Relaxed point defects in GaTe (P63/mmc)

Each is one defect in a periodic cell, named by the atoms that it adds and removes. Nearby atoms may have rearranged, and its site needn't be the most stable one. Unless it was free, the lattice is the bulk crystal's, which may come from another functional.

One interstitial Ga atom (Ga29Te28, charge -3), loosely relaxed in r2SCAN+rVV10:
57
Lattice="8.1513 7.0592 0 -2.0378 10.5888 0 0 0 16.8412" pbc="T T T"
Te 1.944 12.773 0.563
Te -0.129 2.327 1.765
Te 2.007 6.014 1.791
Te 6.063 5.878 1.948
Te -0.094 9.364 1.885
Te 4.093 9.434 1.894
Te 6.062 12.96 1.951
Ga 2.235 3.386 2.343
Ga 1.955 10.788 2.836
Ga -0.041 7.037 3.234
Ga 4.014 7.097 3.195
Ga 8.101 7.088 3.162
Ga 6.099 10.61 3.214
Ga 4.109 14.186 3.317
Ga 1.99 13.073 3.677
Ga 1.595 3.865 5.023
Ga 2.01 10.302 5.369
Ga 8.131 7.113 5.614
Ga 0.01 7.079 5.696
Ga 4.041 7.074 5.65
Ga 6.113 10.547 5.666
Ga 4.312 14.205 5.736
Te 1.995 12.955 6.437
Te 0.032 2.365 6.862
Te 2.06 5.946 6.933
Te 6.12 5.975 6.936
Te -0.103 9.424 6.921
Te 4.096 9.416 6.925
Te 6.235 12.85 7.006
Te 6.116 8.253 9.993
Te 0.066 4.694 10.144
Te 4.101 4.658 10.103
Te 2.023 8.253 10.105
Te 0.029 11.771 10.111
Te 4.076 11.768 10.121
Te 6.107 15.224 10.098
Ga 4.112 7.068 11.293
Ga 6.159 10.554 11.324
Ga 6.088 17.624 11.26
Ga 2.094 3.512 11.421
Ga 0.025 7.054 11.381
Ga 2.062 10.589 11.395
Ga 4.086 14.1 11.426
Ga 4.093 6.984 13.717
Ga 6.111 10.554 13.744
Ga 6.108 17.631 13.673
Ga 0.011 7.037 13.811
Ga 2.046 10.579 13.823
Ga 2.084 3.486 13.851
Ga 4.077 14.076 13.865
Te 0.003 4.665 15.043
Te 2.062 8.206 15.027
Te 6.102 8.18 14.983
Te -0.076 11.69 15.043
Te 6.115 15.298 15.039
Te 4.075 4.725 15.124
Te 4.113 11.699 15.099

One interstitial Ga atom (Ga29Te28, charge +2, atomic moments summing to 0.6 μB), relaxed in r2SCAN+rVV10:
57
Lattice="8.1513 7.0592 0 -2.0378 10.5888 0 0 0 16.8412" pbc="T T T"
Ga -0.003 11.777 0.386
Te 2.053 5.865 1.813
Te 6.105 5.903 1.814
Te 4.031 9.402 1.809
Te 6.113 12.953 1.813
Te -0.032 2.37 1.969
Te -0.015 9.394 1.959
Te 2.057 12.939 1.974
Ga 0.003 6.938 3.137
Ga 4.058 7.059 3.105
Ga 5.958 10.638 3.134
Ga 4.169 14.191 3.142
Ga 2.028 3.591 3.19
Ga 8.071 7.038 3.184
Ga 2.066 10.549 3.191
Ga 4.053 7.07 5.537
Ga 2.021 3.546 5.605
Ga -0.007 7.068 5.575
Ga 8.116 7.057 5.601
Ga 2.027 10.579 5.605
Ga 6.075 10.584 5.57
Ga 4.048 14.13 5.575
Te -0.02 2.363 6.798
Te 2.04 5.899 6.814
Te 6.084 5.885 6.81
Te -0.015 9.408 6.81
Te 4.069 9.4 6.824
Te 2.037 12.942 6.808
Te 6.106 12.945 6.782
Te -0.012 4.724 10.038
Te 4.107 4.725 10.047
Te 6.1 8.253 10.048
Te 4.104 11.776 10.031
Te 6.115 15.277 10.044
Te 2.046 8.206 10.055
Te 0.008 11.77 10.094
Ga 2.057 3.577 11.24
Ga 8.131 7.042 11.242
Ga 2.097 10.566 11.24
Ga 0.011 7.062 11.315
Ga 4.101 7.06 11.328
Ga 6.136 10.596 11.31
Ga 4.093 14.109 11.311
Ga 2.06 3.73 13.653
Ga 7.995 6.952 13.655
Ga 0.01 7.072 13.745
Ga 2.242 10.479 13.652
Ga 6.152 10.588 13.741
Ga 4.084 14.097 13.741
Ga 4.101 7.056 13.763
Te 0.014 11.762 14.5
Te 0.011 4.716 15.021
Te 4.092 4.701 15.03
Te 2.04 8.23 15.03
Te 6.123 8.247 15.03
Te 4.099 11.758 15.027
Te 6.105 15.287 15.024

One interstitial Ga atom (Ga29Te28, charge -2, atomic moments summing to 0.6 μB), loosely relaxed in r2SCAN+rVV10:
57
Lattice="8.1513 7.0592 0 -2.0378 10.5888 0 0 0 16.8412" pbc="T T T"
Te 1.908 12.713 0.683
Te -0.099 2.301 1.737
Te 2.024 5.926 1.775
Te 6.068 5.815 1.918
Te -0.097 9.317 1.89
Te 4.126 9.374 1.891
Te 6.094 12.936 1.897
Ga 2.178 3.349 2.54
Ga 1.981 10.778 2.669
Ga 8.077 7.067 3.128
Ga -0.006 6.969 3.205
Ga 4.022 7.014 3.168
Ga 6.138 10.595 3.171
Ga 4.227 14.163 3.342
Ga 2.084 13.082 3.692
Ga 1.647 3.869 5.162
Ga 2 10.584 5.278
Ga 4.026 7.06 5.615
Ga 8.091 7.162 5.571
Ga 6.135 10.603 5.619
Ga 0.022 7.078 5.658
Ga 4.338 14.284 5.759
Te 2.003 13.07 6.51
Te -0.036 9.505 6.744
Te 4.026 9.49 6.74
Te -0.004 2.38 6.88
Te 2.052 6.003 6.973
Te 6.116 6.039 6.953
Te 6.235 12.892 6.997
Te 6.076 8.253 10.033
Te 4.085 4.656 10.127
Te 2.025 8.248 10.126
Te 4.064 11.75 10.125
Te 0.015 11.752 10.111
Te 6.106 15.235 10.105
Te 0.047 4.684 10.164
Ga 4.091 7.047 11.336
Ga 8.115 7.037 11.268
Ga 2.075 3.487 11.424
Ga 0.02 7.049 11.391
Ga 2.051 10.58 11.411
Ga 6.139 10.556 11.355
Ga 4.085 14.083 11.414
Ga 6.079 17.607 13.684
Ga 0.005 7.029 13.823
Ga 4.071 7.005 13.765
Ga 6.117 10.543 13.773
Ga 2.044 10.566 13.838
Ga 2.057 3.467 13.852
Ga 4.087 14.058 13.852
Te 6.098 8.171 15.017
Te -0.095 11.664 15.029
Te -0.003 4.662 15.066
Te 4.071 4.693 15.096
Te 2.04 8.203 15.067
Te 4.115 11.69 15.099
Te 6.105 15.284 15.051

One interstitial Te atom (Ga28Te29, charge -4), relaxed in r2SCAN+rVV10:
57
Lattice="8.1513 7.0592 0 -2.0378 10.5888 0 0 0 16.8412" pbc="T T T"
Te -0.132 2.408 1.328
Te 2.033 6.018 1.49
Te 2.203 12.845 1.47
Te -0.05 9.261 1.63
Te 5.949 5.744 1.669
Te 4.146 9.323 1.734
Te 6.107 12.888 1.882
Ga 2.073 3.582 2.805
Ga 7.993 7.125 2.902
Ga 0.063 7.003 2.995
Ga 3.989 6.982 3.01
Ga 6.209 10.436 2.977
Ga 1.98 10.526 2.952
Ga 3.97 14.039 3.001
Te -0.147 11.864 4.159
Ga 6.214 10.413 5.447
Ga 2.066 3.611 5.528
Ga 3.983 6.944 5.495
Ga 0.047 6.994 5.456
Ga 7.917 7.036 5.501
Ga 2.049 10.402 5.47
Ga 3.945 13.991 5.452
Te 6.1 12.856 6.556
Te 5.915 5.669 6.826
Te -0.074 9.27 6.779
Te 4.191 9.291 6.758
Te 2.138 12.76 6.89
Te -0.089 2.359 7.021
Te 1.996 6.004 6.976
Te 2.068 8.335 10.097
Te 6.139 8.282 10.136
Te 0.03 11.822 10.137
Te 4.128 11.835 10.148
Te 0.027 4.784 10.153
Te 4.072 4.762 10.169
Te 6.134 15.36 10.154
Ga 0.04 0.08 11.41
Ga 2.06 3.582 11.421
Ga 0.063 7.158 11.399
Ga 4.087 7.154 11.401
Ga 6.16 10.648 11.404
Ga 2.096 10.662 11.411
Ga 4.108 14.194 11.416
Ga 0.038 0.066 13.842
Ga 2.063 3.579 13.849
Ga 0.066 7.15 13.832
Ga 4.085 7.136 13.812
Ga 6.161 10.633 13.823
Ga 2.094 10.658 13.838
Ga 4.111 14.178 13.843
Te 0.019 4.788 15.094
Te 4.083 4.775 15.091
Te 2.075 8.324 15.136
Te 6.124 8.275 15.099
Te 0.026 11.813 15.125
Te 4.141 11.817 15.104
Te 6.138 15.353 15.102

One interstitial Te atom (Ga28Te29, charge +3, atomic moments summing to 0.6 μB), relaxed in r2SCAN+rVV10:
57
Lattice="8.1513 7.0592 0 -2.0378 10.5888 0 0 0 16.8412" pbc="T T T"
Te 2.008 5.929 1.82
Te 4.022 9.469 1.816
Te 2.01 13.019 1.788
Te 6.069 12.966 1.776
Te -0.066 9.483 2.036
Te -0.026 2.435 2.115
Te 6.098 5.994 2.068
Ga -0.074 6.985 3.11
Ga 2.065 10.734 3.121
Ga 4.058 14.083 3.107
Ga 2.109 3.638 3.178
Ga 3.915 7.191 3.157
Ga 5.962 10.685 3.159
Ga 8.11 7.153 3.429
Ga -0.041 7.099 5.545
Ga 4.046 14.152 5.546
Ga 2.033 3.554 5.603
Ga 4.044 7.09 5.587
Ga 1.99 10.623 5.557
Ga 6.076 10.633 5.581
Ga 8.117 7.085 5.811
Te 2 5.923 6.787
Te 4.043 9.45 6.783
Te 2.049 12.956 6.802
Te 6.095 12.986 6.785
Te -0.023 2.44 6.856
Te 6.038 5.871 6.859
Te 0.032 9.405 6.851
Te 4.07 4.693 10.031
Te 6.085 8.244 9.981
Te 4.117 11.723 10.048
Te 0.079 11.777 9.976
Te 6.141 15.211 9.981
Te 0.023 4.663 10.05
Te 2.075 8.198 10.054
Ga -2.001 10.566 11.025
Ga 4.086 14.094 11.229
Ga 2.072 3.497 11.288
Ga 0.042 7.016 11.255
Ga 4.129 7.025 11.277
Ga 6.158 10.549 11.289
Ga 2.072 10.558 11.25
Ga -1.994 10.499 13.407
Ga 2.056 3.565 13.727
Ga 4.054 6.916 13.712
Ga 0.158 6.96 13.677
Ga 2.2 10.458 13.68
Ga 6.192 10.661 13.724
Ga 4.006 14.01 13.653
Te 6.144 15.212 14.713
Te 6.183 8.165 14.803
Te 0.018 11.656 14.771
Te 4.106 4.629 15.043
Te 2.096 8.178 15.019
Te 4.11 11.719 15.012
Te 0.046 4.682 15.062
Te -2.035 10.581 16.839

One interstitial Te atom (Ga28Te29, charge -3, atomic moments summing to 0.5 μB), loosely relaxed in r2SCAN+rVV10:
57
Lattice="8.1513 7.0592 0 -2.0378 10.5888 0 0 0 16.8412" pbc="T T T"
Te -0.135 2.399 1.423
Te 2.221 12.865 1.541
Te 2.072 5.916 1.62
Te -0.03 9.209 1.626
Te 6.002 5.777 1.663
Te 4.148 9.292 1.686
Te 6.111 12.883 1.85
Ga 2.076 3.483 2.816
Ga 8.032 7.091 2.906
Ga 2.017 10.478 2.937
Ga 0.053 6.968 3.014
Ga 4.049 6.998 3.046
Ga 6.135 10.463 2.991
Ga 4.033 14.09 3.011
Te -0.11 11.804 4.119
Ga 2.119 10.386 5.437
Ga 2.072 3.661 5.458
Ga 0.03 7.006 5.462
Ga 4.009 6.991 5.535
Ga 7.819 7.055 5.462
Ga 6.149 10.483 5.455
Ga 3.998 14.066 5.456
Te 6.096 12.898 6.608
Te -0.105 9.348 6.669
Te 4.194 9.326 6.826
Te 2.117 12.807 6.771
Te -0.059 2.402 6.896
Te 5.924 5.705 6.886
Te 1.993 6.021 6.95
Te 2.05 8.332 10.108
Te 6.148 8.277 10.146
Te 0.018 11.824 10.138
Te 6.137 15.351 10.136
Te 0.016 4.778 10.154
Te 4.06 4.756 10.18
Te 4.103 11.829 10.157
Ga 0.043 0.058 11.41
Ga 2.045 3.576 11.425
Ga 0.048 7.146 11.399
Ga 4.084 7.148 11.388
Ga 6.151 10.644 11.399
Ga 2.069 10.658 11.417
Ga 4.108 14.194 11.406
Ga 0.04 0.049 13.845
Ga 0.047 7.137 13.837
Ga 4.083 7.125 13.811
Ga 6.155 10.627 13.824
Ga 4.107 14.17 13.837
Ga 2.05 3.567 13.855
Ga 2.074 10.641 13.852
Te 0.009 4.783 15.1
Te 4.078 4.766 15.081
Te 2.065 8.298 15.136
Te 6.123 8.27 15.088
Te 0.02 11.813 15.138
Te 4.124 11.81 15.1
Te 6.128 15.345 15.114
